Relaxed structures from a DFT study of Al substituting for Ni at the coincidence interface of NiAl(110) with bcc Ta(110)

They can include metastable forms and reference structures, such as a clean host or a free molecule. Learned potentials proposed many of the starting structures, and made any amorphous part.

A periodic cell (Al49Ni47Ta36), relaxed in r2SCAN with the first 21 atoms held:
132
Lattice="8.5906 0 0 2.8635 8.0993 0 1.9081 0.719 25.8135" pbc="T T T"
Ta 4.364 1.773 21.035
Ta 7.228 1.773 21.035
Ta 10.091 1.773 21.035
Ta 4.667 7.039 21.037
Ta 7.531 7.039 21.037
Ta 10.395 7.039 21.037
Ta 3.089 4.404 21.104
Ta 5.953 4.404 21.104
Ta 8.816 4.404 21.104
Ni 4.522 8.462 23.332
Ni 7.386 8.462 23.332
Ni 10.249 8.462 23.332
Al 3.049 2.422 23.39
Al 5.913 2.422 23.39
Al 8.776 2.422 23.39
Ni 4.52 4.415 23.36
Ni 7.384 4.415 23.36
Ni 10.247 4.415 23.36
Al 5.99 6.406 23.39
Al 8.854 6.406 23.39
Al 11.718 6.406 23.39
Al 1.178 1.679 1.613
Al 4.042 1.678 1.614
Al 6.905 1.68 1.614
Ni 2.612 3.703 1.609
Ni 5.475 3.705 1.611
Ni 8.34 3.704 1.609
Al 4.045 5.728 1.601
Al 6.91 5.728 1.601
Al 9.776 5.728 1.601
Ni 5.475 7.752 1.599
Ni 8.34 7.752 1.6
Ni 11.203 7.754 1.598
Ni 2.611 1.677 3.645
Ni 5.475 1.68 3.647
Ni 8.34 1.682 3.646
Al 4.041 3.706 3.632
Al 6.908 3.708 3.628
Al 9.774 3.708 3.631
Ni 2.612 5.737 3.621
Ni 5.471 5.736 3.616
Ni 8.345 5.739 3.615
Al 4.041 7.758 3.625
Al 6.907 7.758 3.622
Al 9.774 7.76 3.626
Al 4.041 5.737 5.643
Al 6.908 5.738 5.62
Al 9.774 5.74 5.643
Ni 5.473 7.764 5.641
Ni 8.341 7.77 5.643
Al 1.18 1.689 5.665
Al 4.041 1.689 5.666
Al 6.91 1.69 5.666
Ni 2.61 3.71 5.663
Ni 5.474 3.707 5.652
Ni 8.343 3.712 5.651
Ni 11.205 7.767 5.655
Ni 5.503 5.741 7.624
Ni 8.312 5.748 7.623
Ni 2.605 1.697 7.698
Ni 5.475 1.695 7.691
Ni 8.347 1.693 7.699
Al 4.037 3.716 7.684
Al 6.909 3.713 7.67
Al 9.77 3.718 7.686
Ni 2.612 5.745 7.662
Al 4.045 7.77 7.682
Al 6.906 7.775 7.667
Al 9.777 7.773 7.681
Al 4.112 5.748 9.611
Al 9.703 5.748 9.611
Al 4.042 1.708 9.715
Al 6.908 1.686 9.714
Al 9.771 1.697 9.726
Ni 5.491 3.693 9.693
Ni 8.314 3.688 9.704
Al 6.908 5.748 9.702
Ni 5.501 7.807 9.703
Ni 8.323 7.801 9.691
Ni 2.597 3.753 9.779
Ni 11.218 7.743 9.775
Al 4.095 3.681 11.714
Al 9.659 3.657 11.731
Al 6.869 3.774 11.73
Ni 8.396 5.737 11.741
Ni 5.419 5.755 11.741
Al 6.948 7.725 11.732
Al 4.157 7.838 11.734
Al 9.721 7.816 11.715
Ni 2.651 1.725 11.791
Ni 5.475 1.701 11.79
Ni 8.295 1.676 11.789
Al 11.203 5.747 11.763
Ta 4.059 5.763 14.049
Ta 6.905 5.764 14.013
Ta 9.752 5.77 14.049
Ta 2.472 3.145 14.084
Ta 5.329 3.125 14.095
Ta 8.183 3.113 14.094
Ta 5.645 8.414 14.098
Ta 8.498 8.405 14.1
Ta 11.355 8.383 14.087
Ta 4.065 1.711 16.391
Ta 6.926 1.706 16.393
Ta 9.79 1.709 16.379
Ta 3.123 4.424 16.429
Ta 5.99 4.428 16.421
Ta 8.849 4.428 16.424
Ta 4.953 7.1 16.433
Ta 7.811 7.099 16.431
Ta 10.677 7.103 16.437
Ta 5.047 3.073 18.701
Ta 7.911 3.074 18.699
Ta 10.772 3.072 18.698
Ta 4.009 5.741 18.708
Ta 6.873 5.742 18.706
Ta 9.736 5.743 18.709
Ta 5.934 8.462 18.745
Ta 8.797 8.462 18.748
Ta 11.662 8.463 18.745
Ni 4.511 2.371 25.403
Ni 7.374 2.37 25.403
Ni 10.237 2.37 25.403
Al 5.952 4.417 25.401
Al 8.815 4.417 25.401
Al 11.679 4.417 25.401
Ni 4.53 6.466 25.394
Ni 7.394 6.467 25.395
Ni 10.258 6.465 25.395
Al 5.953 8.469 25.379
Al 8.817 8.469 25.38
Al 11.68 8.469 25.38

A periodic cell (Al49Ni47Ta36), relaxed in r2SCAN with the first 21 atoms held:
132
Lattice="8.5906 0 0 2.8635 8.0993 0 1.9081 0.719 25.8135" pbc="T T T"
Ta 4.364 1.773 21.035
Ta 7.228 1.773 21.035
Ta 10.091 1.773 21.035
Ta 4.667 7.039 21.037
Ta 7.531 7.039 21.037
Ta 10.395 7.039 21.037
Ta 3.089 4.404 21.104
Ta 5.953 4.404 21.104
Ta 8.816 4.404 21.104
Ni 4.522 8.462 23.332
Ni 7.386 8.462 23.332
Ni 10.249 8.462 23.332
Al 3.049 2.422 23.39
Al 5.913 2.422 23.39
Al 8.776 2.422 23.39
Ni 4.52 4.415 23.36
Ni 7.384 4.415 23.36
Ni 10.247 4.415 23.36
Al 5.99 6.406 23.39
Al 8.854 6.406 23.39
Al 11.718 6.406 23.39
Al 1.178 1.68 1.605
Al 4.04 1.68 1.605
Al 6.905 1.68 1.606
Ni 2.612 3.706 1.608
Ni 5.475 3.704 1.608
Ni 8.34 3.706 1.608
Al 4.047 5.729 1.609
Al 6.91 5.729 1.608
Al 9.774 5.73 1.608
Ni 5.476 7.753 1.599
Ni 8.339 7.753 1.599
Ni 11.203 7.754 1.599
Ni 2.612 1.681 3.629
Ni 5.472 1.682 3.626
Ni 8.342 1.679 3.626
Al 4.043 3.71 3.63
Al 6.907 3.71 3.628
Al 9.772 3.71 3.63
Ni 2.612 5.738 3.633
Ni 5.477 5.738 3.632
Ni 8.339 5.738 3.631
Al 4.045 7.758 3.624
Al 6.906 7.759 3.624
Al 9.771 7.759 3.623
Al 1.181 1.69 5.648
Al 4.043 1.691 5.648
Al 6.907 1.69 5.634
Ni 5.477 7.766 5.65
Ni 8.337 7.765 5.643
Ni 11.204 7.763 5.647
Ni 2.61 3.713 5.659
Ni 5.475 3.717 5.656
Ni 8.341 3.715 5.651
Al 4.044 5.739 5.65
Al 6.909 5.739 5.654
Al 9.769 5.74 5.654
Ni 5.496 1.696 7.646
Ni 8.318 1.695 7.646
Ni 2.612 1.696 7.666
Al 4.035 3.722 7.68
Al 6.906 3.724 7.675
Al 9.772 3.725 7.68
Ni 5.471 5.734 7.67
Ni 8.339 5.745 7.682
Ni 2.616 5.758 7.668
Al 4.052 7.768 7.677
Al 6.907 7.765 7.676
Al 9.771 7.767 7.671
Al 4.095 1.701 9.631
Al 9.719 1.696 9.631
Al 6.906 1.7 9.704
Ni 2.603 3.667 9.743
Ni 5.469 3.716 9.707
Ni 8.325 3.706 9.704
Al 9.774 5.742 9.697
Al 4.043 5.751 9.697
Al 6.905 5.758 9.697
Ni 5.485 7.828 9.736
Ni 8.354 7.793 9.702
Ni 11.206 7.783 9.704
Ni 5.446 1.715 11.749
Ni 8.363 1.7 11.748
Al 6.868 3.752 11.721
Al 4.054 3.861 11.737
Al 4.036 7.654 11.736
Al 9.811 7.759 11.722
Al 9.674 3.816 11.751
Ni 11.159 5.735 11.758
Ni 5.521 5.776 11.758
Ni 8.339 5.755 11.751
Al 7.006 7.697 11.751
Al 2.609 1.709 11.856
Ta 6.913 5.735 14.024
Ta 4.043 5.767 14.029
Ta 9.764 5.8 14.025
Ta 5.302 3.111 14.074
Ta 8.16 3.12 14.087
Ta 2.437 3.184 14.108
Ta 5.663 8.344 14.113
Ta 8.53 8.412 14.09
Ta 11.387 8.42 14.076
Ta 4.066 1.702 16.397
Ta 6.927 1.708 16.393
Ta 9.787 1.713 16.397
Ta 3.117 4.433 16.433
Ta 5.984 4.415 16.422
Ta 8.843 4.428 16.421
Ta 4.958 7.094 16.44
Ta 7.822 7.099 16.43
Ta 10.681 7.11 16.43
Ta 5.043 3.073 18.7
Ta 7.906 3.075 18.701
Ta 10.769 3.073 18.701
Ta 4.01 5.742 18.711
Ta 6.874 5.74 18.708
Ta 9.736 5.743 18.708
Ta 5.937 8.461 18.747
Ta 8.8 8.46 18.747
Ta 11.662 8.463 18.746
Ni 4.51 2.371 25.397
Ni 7.374 2.371 25.398
Ni 10.237 2.371 25.397
Al 5.952 4.419 25.4
Al 8.815 4.418 25.401
Al 11.679 4.418 25.4
Ni 4.53 6.467 25.4
Ni 7.394 6.466 25.4
Ni 10.257 6.466 25.399
Al 5.953 8.469 25.379
Al 8.816 8.468 25.379
Al 11.679 8.468 25.38

A periodic cell (Al49Ni47Ta36), relaxed in r2SCAN with the first 21 atoms held:
132
Lattice="8.5906 0 0 2.8635 8.0993 0 1.9081 0.719 25.8135" pbc="T T T"
Ta 4.364 1.773 21.035
Ta 7.228 1.773 21.035
Ta 10.091 1.773 21.035
Ta 4.667 7.039 21.037
Ta 7.531 7.039 21.037
Ta 10.395 7.039 21.037
Ta 3.089 4.404 21.104
Ta 5.953 4.404 21.104
Ta 8.816 4.404 21.104
Ni 4.522 8.462 23.332
Ni 7.386 8.462 23.332
Ni 10.249 8.462 23.332
Al 3.049 2.422 23.39
Al 5.913 2.422 23.39
Al 8.776 2.422 23.39
Ni 4.52 4.415 23.36
Ni 7.384 4.415 23.36
Ni 10.247 4.415 23.36
Al 5.99 6.406 23.39
Al 8.854 6.406 23.39
Al 11.718 6.406 23.39
Al 1.179 1.686 1.612
Al 4.04 1.685 1.613
Al 6.906 1.686 1.61
Ni 2.612 3.712 1.604
Ni 5.471 3.712 1.598
Ni 8.344 3.715 1.595
Al 4.045 5.737 1.606
Al 6.91 5.737 1.603
Al 9.777 5.738 1.606
Ni 5.475 7.759 1.605
Ni 8.34 7.76 1.607
Ni 11.204 7.762 1.605
Ni 2.611 1.691 3.649
Ni 5.475 1.688 3.64
Ni 8.341 1.688 3.642
Al 4.043 3.717 3.623
Al 6.908 3.718 3.6
Al 9.772 3.718 3.623
Ni 2.614 5.745 3.635
Ni 5.475 5.748 3.624
Ni 8.341 5.751 3.623
Al 4.044 7.769 3.63
Al 6.907 7.77 3.63
Al 9.774 7.769 3.632
Ni 2.612 3.725 5.643
Ni 5.507 3.723 5.613
Ni 8.309 3.725 5.611
Al 6.907 5.758 5.643
Al 1.182 1.699 5.668
Al 4.042 1.699 5.667
Al 6.91 1.694 5.659
Al 4.045 5.754 5.654
Al 9.772 5.756 5.653
Ni 5.473 7.777 5.653
Ni 8.338 7.779 5.656
Ni 11.211 7.775 5.662
Al 4.115 3.738 7.588
Al 9.697 3.735 7.586
Ni 5.495 1.707 7.69
Ni 8.324 1.696 7.697
Ni 2.611 1.77 7.749
Al 6.906 3.733 7.69
Ni 2.616 5.712 7.716
Ni 5.498 5.774 7.67
Ni 8.315 5.765 7.663
Al 4.051 7.789 7.683
Al 6.907 7.8 7.68
Al 9.774 7.774 7.676
Al 9.707 1.625 9.74
Al 4.114 1.653 9.741
Al 6.907 1.725 9.738
Al 2.604 3.743 9.702
Ni 5.406 3.724 9.72
Ni 8.395 3.705 9.716
Al 6.91 5.754 9.71
Al 9.696 5.833 9.705
Al 4.118 5.857 9.707
Ni 5.516 7.839 9.722
Ni 8.354 7.814 9.721
Ni 11.176 7.783 9.717
Ni 2.608 1.74 11.747
Al 6.874 3.767 11.73
Ni 11.203 5.71 11.699
Al 9.813 7.739 11.749
Al 4.078 7.751 11.743
Al 6.949 7.766 11.743
Ni 5.493 1.709 11.81
Ni 8.325 1.7 11.802
Al 4.073 3.774 11.826
Al 9.672 3.768 11.822
Ni 5.498 5.778 11.765
Ni 8.323 5.767 11.768
Ta 4.04 5.761 14.019
Ta 6.909 5.757 14.024
Ta 9.78 5.76 14.019
Ta 2.483 3.108 14.09
Ta 5.357 3.109 14.121
Ta 8.195 3.114 14.111
Ta 5.621 8.383 14.089
Ta 8.488 8.381 14.096
Ta 11.351 8.388 14.096
Ta 4.061 1.698 16.389
Ta 6.926 1.697 16.396
Ta 9.791 1.701 16.387
Ta 3.125 4.421 16.421
Ta 5.989 4.426 16.43
Ta 8.854 4.424 16.425
Ta 4.949 7.092 16.429
Ta 7.814 7.089 16.434
Ta 10.678 7.088 16.434
Ta 5.045 3.07 18.702
Ta 7.91 3.07 18.702
Ta 10.773 3.07 18.699
Ta 4.01 5.738 18.707
Ta 6.873 5.739 18.711
Ta 9.738 5.737 18.708
Ta 5.932 8.459 18.746
Ta 8.796 8.458 18.748
Ta 11.66 8.459 18.746
Ni 4.511 2.373 25.401
Ni 7.373 2.373 25.401
Ni 10.238 2.374 25.4
Al 5.951 4.42 25.397
Al 8.815 4.42 25.398
Al 11.681 4.421 25.397
Ni 4.531 6.47 25.397
Ni 7.393 6.469 25.396
Ni 10.259 6.469 25.397
Al 5.953 8.472 25.382
Al 8.817 8.471 25.382
Al 11.68 8.473 25.382

A periodic cell (Al49Ni47Ta36), relaxed in r2SCAN with the first 21 atoms held:
132
Lattice="8.5906 0 0 2.8635 8.0993 0 1.9081 0.719 25.8135" pbc="T T T"
Ta 4.364 1.773 21.035
Ta 7.228 1.773 21.035
Ta 10.091 1.773 21.035
Ta 4.667 7.039 21.037
Ta 7.531 7.039 21.037
Ta 10.395 7.039 21.037
Ta 3.089 4.404 21.104
Ta 5.953 4.404 21.104
Ta 8.816 4.404 21.104
Ni 4.522 8.462 23.332
Ni 7.386 8.462 23.332
Ni 10.249 8.462 23.332
Al 3.049 2.422 23.39
Al 5.913 2.422 23.39
Al 8.776 2.422 23.39
Ni 4.52 4.415 23.36
Ni 7.384 4.415 23.36
Ni 10.247 4.415 23.36
Al 5.99 6.406 23.39
Al 8.854 6.406 23.39
Al 11.718 6.406 23.39
Al 1.177 1.673 1.612
Al 4.041 1.673 1.609
Al 6.906 1.674 1.612
Ni 2.612 3.695 1.615
Ni 5.475 3.697 1.617
Ni 8.34 3.699 1.615
Al 4.044 5.72 1.607
Al 6.911 5.721 1.603
Al 9.776 5.721 1.606
Ni 5.471 7.744 1.587
Ni 8.344 7.746 1.589
Ni 11.203 7.746 1.595
Ni 2.611 1.673 3.641
Ni 5.475 1.673 3.64
Ni 8.34 1.671 3.649
Al 4.042 3.7 3.638
Al 6.908 3.699 3.635
Al 9.772 3.7 3.635
Ni 2.612 5.73 3.635
Ni 5.474 5.725 3.624
Ni 8.342 5.728 3.624
Al 4.044 7.75 3.617
Al 6.907 7.75 3.595
Al 9.772 7.751 3.618
Al 6.909 5.721 5.643
Ni 5.506 7.754 5.604
Ni 8.309 7.757 5.606
Ni 11.203 7.755 5.635
Al 1.179 1.682 5.668
Al 4.042 1.687 5.66
Al 6.91 1.683 5.667
Ni 2.605 3.705 5.67
Ni 5.478 3.701 5.664
Ni 8.343 3.703 5.661
Al 4.044 5.724 5.653
Al 9.771 5.726 5.655
Al 4.119 7.754 7.584
Al 9.7 7.751 7.586
Ni 8.341 1.621 7.75
Ni 2.628 1.695 7.697
Ni 5.458 1.685 7.691
Al 4.042 3.716 7.679
Al 6.908 3.69 7.683
Al 9.765 3.702 7.685
Ni 5.501 5.726 7.663
Ni 8.317 5.716 7.67
Ni 2.61 5.778 7.717
Al 6.91 7.758 7.687
Al 4.044 1.674 9.737
Al 6.837 1.747 9.743
Al 9.835 1.775 9.74
Ni 2.64 3.716 9.72
Ni 5.462 3.686 9.724
Ni 8.299 3.661 9.724
Al 9.699 5.644 9.706
Al 4.12 5.667 9.704
Al 6.906 5.746 9.71
Ni 5.421 7.794 9.713
Ni 8.409 7.776 9.719
Al 11.212 7.757 9.701
Ni 8.341 1.669 11.746
Al 6.869 3.742 11.743
Al 4.004 3.77 11.749
Al 9.74 3.757 11.742
Ni 11.204 5.796 11.698
Al 6.944 7.74 11.731
Ni 2.623 1.71 11.801
Ni 5.453 1.702 11.81
Ni 5.494 5.738 11.768
Ni 8.32 5.728 11.764
Al 4.146 7.74 11.823
Al 9.744 7.736 11.828
Ta 4.033 5.769 14.02
Ta 6.904 5.773 14.023
Ta 9.773 5.767 14.019
Ta 2.477 3.135 14.093
Ta 5.339 3.145 14.093
Ta 8.206 3.14 14.086
Ta 5.633 8.411 14.113
Ta 8.47 8.416 14.125
Ta 11.345 8.415 14.094
Ta 4.064 1.716 16.396
Ta 6.928 1.717 16.39
Ta 9.789 1.713 16.388
Ta 3.123 4.435 16.424
Ta 5.987 4.436 16.425
Ta 8.851 4.432 16.42
Ta 4.946 7.101 16.434
Ta 7.811 7.1 16.439
Ta 10.675 7.104 16.431
Ta 5.046 3.076 18.701
Ta 7.911 3.075 18.699
Ta 10.773 3.075 18.7
Ta 4.008 5.745 18.708
Ta 6.873 5.743 18.71
Ta 9.736 5.744 18.708
Ta 5.933 8.464 18.748
Ta 8.797 8.464 18.749
Ta 11.66 8.464 18.746
Ni 4.51 2.367 25.4
Ni 7.375 2.368 25.401
Ni 10.238 2.369 25.401
Al 5.952 4.414 25.403
Al 8.815 4.415 25.404
Al 11.679 4.414 25.403
Ni 4.53 6.463 25.397
Ni 7.393 6.463 25.397
Ni 10.259 6.464 25.396
Al 5.951 8.466 25.376
Al 8.816 8.466 25.376
Al 11.681 8.466 25.376

A periodic cell (Al49Ni47Ta36), relaxed in r2SCAN with the first 21 atoms held:
132
Lattice="8.5906 0 0 2.8635 8.0993 0 1.9081 0.719 25.8135" pbc="T T T"
Ta 4.364 1.773 21.035
Ta 7.228 1.773 21.035
Ta 10.091 1.773 21.035
Ta 4.667 7.039 21.037
Ta 7.531 7.039 21.037
Ta 10.395 7.039 21.037
Ta 3.089 4.404 21.104
Ta 5.953 4.404 21.104
Ta 8.816 4.404 21.104
Ni 4.522 8.462 23.332
Ni 7.386 8.462 23.332
Ni 10.249 8.462 23.332
Al 3.049 2.422 23.39
Al 5.913 2.422 23.39
Al 8.776 2.422 23.39
Ni 4.52 4.415 23.36
Ni 7.384 4.415 23.36
Ni 10.247 4.415 23.36
Al 5.99 6.406 23.39
Al 8.854 6.406 23.39
Al 11.718 6.406 23.39
Al 1.168 1.654 1.604
Al 4.03 1.654 1.603
Al 6.896 1.654 1.603
Ni 2.602 3.677 1.607
Ni 5.466 3.679 1.607
Ni 8.33 3.679 1.607
Al 4.037 5.703 1.603
Al 6.901 5.703 1.603
Al 9.764 5.704 1.604
Ni 5.466 7.728 1.597
Ni 8.329 7.73 1.598
Ni 11.194 7.728 1.598
Ni 2.598 1.642 3.628
Ni 5.46 1.637 3.623
Ni 8.324 1.642 3.626
Al 4.029 3.67 3.623
Al 6.892 3.668 3.626
Al 9.757 3.671 3.623
Ni 2.6 5.699 3.625
Ni 5.461 5.694 3.625
Ni 8.323 5.697 3.624
Al 4.031 7.719 3.619
Al 6.891 7.717 3.618
Al 9.757 7.718 3.62
Al 1.164 1.639 5.646
Al 4.023 1.639 5.647
Al 6.885 1.637 5.647
Ni 2.594 3.668 5.641
Ni 5.45 3.657 5.641
Ni 8.324 3.657 5.642
Al 6.885 5.686 5.647
Al 9.751 5.69 5.643
Ni 5.46 7.716 5.636
Ni 8.312 7.715 5.633
Ni 11.189 7.719 5.633
Al 4.028 5.691 5.653
Al 6.884 3.655 7.649
Al 9.739 7.707 7.645
Ni 2.59 1.639 7.672
Ni 5.439 1.642 7.676
Ni 8.323 1.626 7.665
Al 4.011 3.663 7.667
Al 9.748 3.657 7.663
Ni 2.579 5.678 7.671
Ni 5.464 5.69 7.688
Ni 8.313 5.68 7.664
Al 4.035 7.701 7.669
Al 6.881 7.709 7.673
Ni 11.16 7.702 9.645
Al 4.022 1.627 9.7
Al 6.879 1.623 9.671
Al 9.726 1.612 9.682
Ni 2.559 3.614 9.717
Ni 5.458 3.646 9.671
Ni 8.3 3.633 9.669
Al 4.008 5.657 9.669
Al 6.899 5.675 9.69
Al 9.735 5.67 9.684
Ni 8.324 7.714 9.683
Ni 5.474 7.704 9.763
Ni 5.478 1.638 11.708
Ni 8.272 1.625 11.715
Al 3.995 3.737 11.699
Al 6.85 3.669 11.695
Al 9.656 3.719 11.742
Ni 5.474 5.605 11.711
Ni 11.122 5.636 11.723
Al 3.958 7.511 11.662
Al 9.804 7.674 11.707
Ni 8.328 5.659 11.759
Al 6.997 7.582 11.793
Ta 2.535 1.556 12.075
Ta 6.912 5.68 14.036
Ta 4.068 5.796 14.018
Ta 9.769 5.857 14.013
Ta 8.128 3.084 14.065
Ta 5.244 3.154 14.053
Ta 8.629 8.477 14.059
Ta 11.615 8.466 14.07
Ta 2.396 3.197 14.174
Al 5.833 8.363 14.386
Ta 6.959 1.722 16.367
Ta 9.815 1.711 16.419
Ta 4.121 1.752 16.448
Ta 5.997 4.417 16.423
Ta 8.85 4.441 16.404
Ta 3.132 4.46 16.424
Ta 7.829 7.12 16.396
Ta 10.693 7.14 16.399
Ta 4.941 7.062 16.514
Ta 5.061 3.085 18.718
Ta 7.912 3.084 18.702
Ta 10.774 3.078 18.697
Ta 4.002 5.734 18.743
Ta 6.882 5.749 18.694
Ta 9.746 5.752 18.703
Ta 8.813 8.466 18.728
Ta 11.677 8.461 18.741
Ta 5.953 8.463 18.763
Ni 4.505 2.36 25.396
Ni 7.369 2.362 25.397
Ni 10.233 2.36 25.396
Al 5.947 4.407 25.399
Al 8.811 4.408 25.399
Al 11.674 4.407 25.399
Ni 4.525 6.456 25.397
Ni 7.389 6.456 25.396
Ni 10.253 6.457 25.397
Al 5.947 8.457 25.378
Al 8.811 8.458 25.378
Al 11.675 8.458 25.379

A periodic cell (Al48Ni48Ta36), relaxed in r2SCAN with the first 21 atoms held:
132
Lattice="8.5906 0 0 2.8635 8.0993 0 1.9081 0.719 25.8135" pbc="T T T"
Ta 4.364 1.773 21.035
Ta 7.228 1.773 21.035
Ta 10.091 1.773 21.035
Ta 4.667 7.039 21.037
Ta 7.531 7.039 21.037
Ta 10.395 7.039 21.037
Ta 3.089 4.404 21.104
Ta 5.953 4.404 21.104
Ta 8.816 4.404 21.104
Ni 4.522 8.462 23.332
Ni 7.386 8.462 23.332
Ni 10.249 8.462 23.332
Al 3.049 2.422 23.39
Al 5.913 2.422 23.39
Al 8.776 2.422 23.39
Ni 4.52 4.415 23.36
Ni 7.384 4.415 23.36
Ni 10.247 4.415 23.36
Al 5.99 6.406 23.39
Al 8.854 6.406 23.39
Al 11.718 6.406 23.39
Al 1.155 1.629 1.617
Al 4.019 1.629 1.616
Al 6.884 1.629 1.618
Ni 2.588 3.652 1.615
Ni 5.454 3.653 1.616
Ni 8.318 3.653 1.615
Al 4.025 5.678 1.611
Al 6.888 5.679 1.61
Al 9.751 5.68 1.612
Ni 5.454 7.704 1.606
Ni 8.316 7.706 1.609
Ni 11.182 7.703 1.611
Ni 2.578 1.607 3.647
Ni 5.44 1.602 3.648
Al 4.011 3.633 3.636
Al 6.875 3.63 3.639
Al 9.737 3.634 3.637
Ni 2.581 5.662 3.634
Ni 5.444 5.655 3.632
Ni 8.303 5.66 3.633
Al 4.015 7.682 3.636
Al 6.871 7.682 3.635
Al 9.737 7.683 3.637
Ni 8.308 1.601 3.651
Al 1.145 1.592 5.678
Al 3.992 1.592 5.677
Al 6.862 1.589 5.676
Ni 2.568 3.627 5.656
Ni 5.428 3.605 5.657
Ni 8.299 3.607 5.663
Al 4.007 5.643 5.662
Al 6.86 5.637 5.661
Al 9.724 5.646 5.654
Ni 5.435 7.669 5.664
Ni 8.282 7.671 5.656
Ni 11.169 7.674 5.654
Ni 2.559 1.579 7.735
Ni 5.398 1.581 7.712
Ni 8.304 1.571 7.708
Al 3.977 3.6 7.683
Al 6.853 3.591 7.673
Al 9.722 3.598 7.683
Ni 2.553 5.633 7.668
Ni 5.429 5.615 7.697
Ni 8.284 5.618 7.677
Al 4.011 7.644 7.702
Al 6.845 7.646 7.704
Al 9.706 7.653 7.659
Al 6.841 1.553 9.704
Ni 2.532 3.535 9.725
Ni 5.404 3.561 9.689
Ni 8.276 3.555 9.688
Al 3.971 5.58 9.686
Al 6.862 5.597 9.705
Al 9.705 5.593 9.697
Ni 8.293 7.64 9.697
Ni 11.106 7.628 9.653
Al 3.968 1.54 9.783
Al 9.706 1.528 9.773
Ni 5.446 7.632 9.815
Al 3.867 7.435 11.645
Al 3.945 3.62 11.72
Al 6.812 3.611 11.703
Al 9.644 3.601 11.732
Ni 5.432 5.549 11.732
Ni 11.076 5.521 11.738
Al 9.754 7.597 11.729
Ni 5.439 1.58 11.751
Ni 8.212 1.562 11.766
Ni 8.305 5.556 11.771
Al 6.989 7.509 11.795
Ta 2.461 1.383 12.377
Ta 4.075 5.799 14.008
Ta 9.732 5.852 14.018
Ta 8.137 3.09 14.064
Ta 5.263 3.171 14.064
Ta 6.898 5.75 14.059
Ta 11.6 8.437 14.086
Ta 8.585 8.488 14.089
Ta 2.407 3.313 14.169
Ni 6.001 8.316 14.402
Ta 4.109 1.727 16.388
Ta 6.963 1.718 16.37
Ta 9.82 1.729 16.39
Ta 6.011 4.437 16.418
Ta 8.865 4.427 16.407
Ta 3.161 4.47 16.447
Ta 5.004 7.113 16.434
Ta 10.728 7.143 16.399
Ta 7.884 7.099 16.453
Ta 5.061 3.083 18.702
Ta 7.92 3.084 18.705
Ta 10.789 3.076 18.691
Ta 6.888 5.748 18.7
Ta 9.765 5.746 18.7
Ta 4.027 5.753 18.72
Ta 5.968 8.469 18.735
Ta 8.832 8.473 18.744
Ta 11.697 8.471 18.734
Ni 4.499 2.35 25.404
Ni 7.364 2.351 25.405
Ni 10.227 2.35 25.404
Al 5.941 4.396 25.404
Al 8.804 4.396 25.404
Al 11.667 4.396 25.403
Ni 4.519 6.445 25.402
Ni 7.383 6.445 25.401
Ni 10.246 6.446 25.401
Al 5.941 8.447 25.384
Al 8.805 8.448 25.383
Al 11.669 8.447 25.385
